Relaxed surfaces of Fe5Ni7 (P4/mmm)

Miller indices refer to the conventional cell with roughly a = 3.5 Å, c = 10.7 Å. A slab's termination, or an adsorbate's site, needn't be the most stable one. Unless it was free, the lattice is the bulk crystal's, which may come from another functional.

A (113) slab with N added as an adsorbate (Fe20NNi28, net moment 78.4 μB), relaxed in r2SCAN with the first 24 atoms held:
49
Lattice="4.9997 0 0 2.4998 12.997 0 0 0 20.3057" pbc="T T F"
Fe 2.5 2.929 5.824
Fe 5 7.272 5.838
Ni 1.232 0.734 5.903
Ni 3.768 0.734 5.903
Fe 5 2.942 5.852
Ni 1.252 5.086 5.862
Ni 3.748 5.086 5.862
Fe 2.5 7.268 5.867
Ni 3.73 9.431 5.898
Ni 6.27 9.431 5.898
Ni 2.5 11.565 5.895
Fe 5 11.595 5.885
Fe 2.5 1.42 7.893
Fe 5 1.424 7.925
Ni 1.254 3.584 7.856
Ni 3.746 3.584 7.856
Fe 2.5 5.763 7.877
Fe 5 5.767 7.865
Ni 3.752 7.96 7.886
Ni 6.248 7.96 7.886
Fe 2.5 10.107 7.877
Ni 5 10.105 7.876
Ni 3.752 12.238 7.884
Ni 6.247 12.238 7.884
Fe 2.501 0.008 9.94
Fe 4.999 0.012 9.945
Ni 3.745 2.19 9.941
Fe 2.5 4.361 9.909
Fe 5 4.355 9.877
Ni 3.747 6.54 9.913
Ni 6.253 6.534 9.914
Ni 2.497 8.67 9.92
Fe 5 8.669 9.92
Ni 3.743 10.832 9.938
Ni 6.248 10.817 9.925
Ni 1.254 2.183 9.958
Ni 3.748 0.734 11.942
Fe 4.994 2.883 11.934
Ni 1.235 5.053 11.899
Ni 3.769 5.06 11.897
Fe 2.503 7.167 11.914
Ni 5.01 7.195 11.898
Ni 3.766 9.296 11.887
Ni 6.234 9.318 11.896
Ni 1.252 0.753 12.025
Fe 2.506 2.9 11.96
Fe 5.014 11.439 11.999
Fe 2.486 11.459 12.009
N 3.768 12.264 13.004
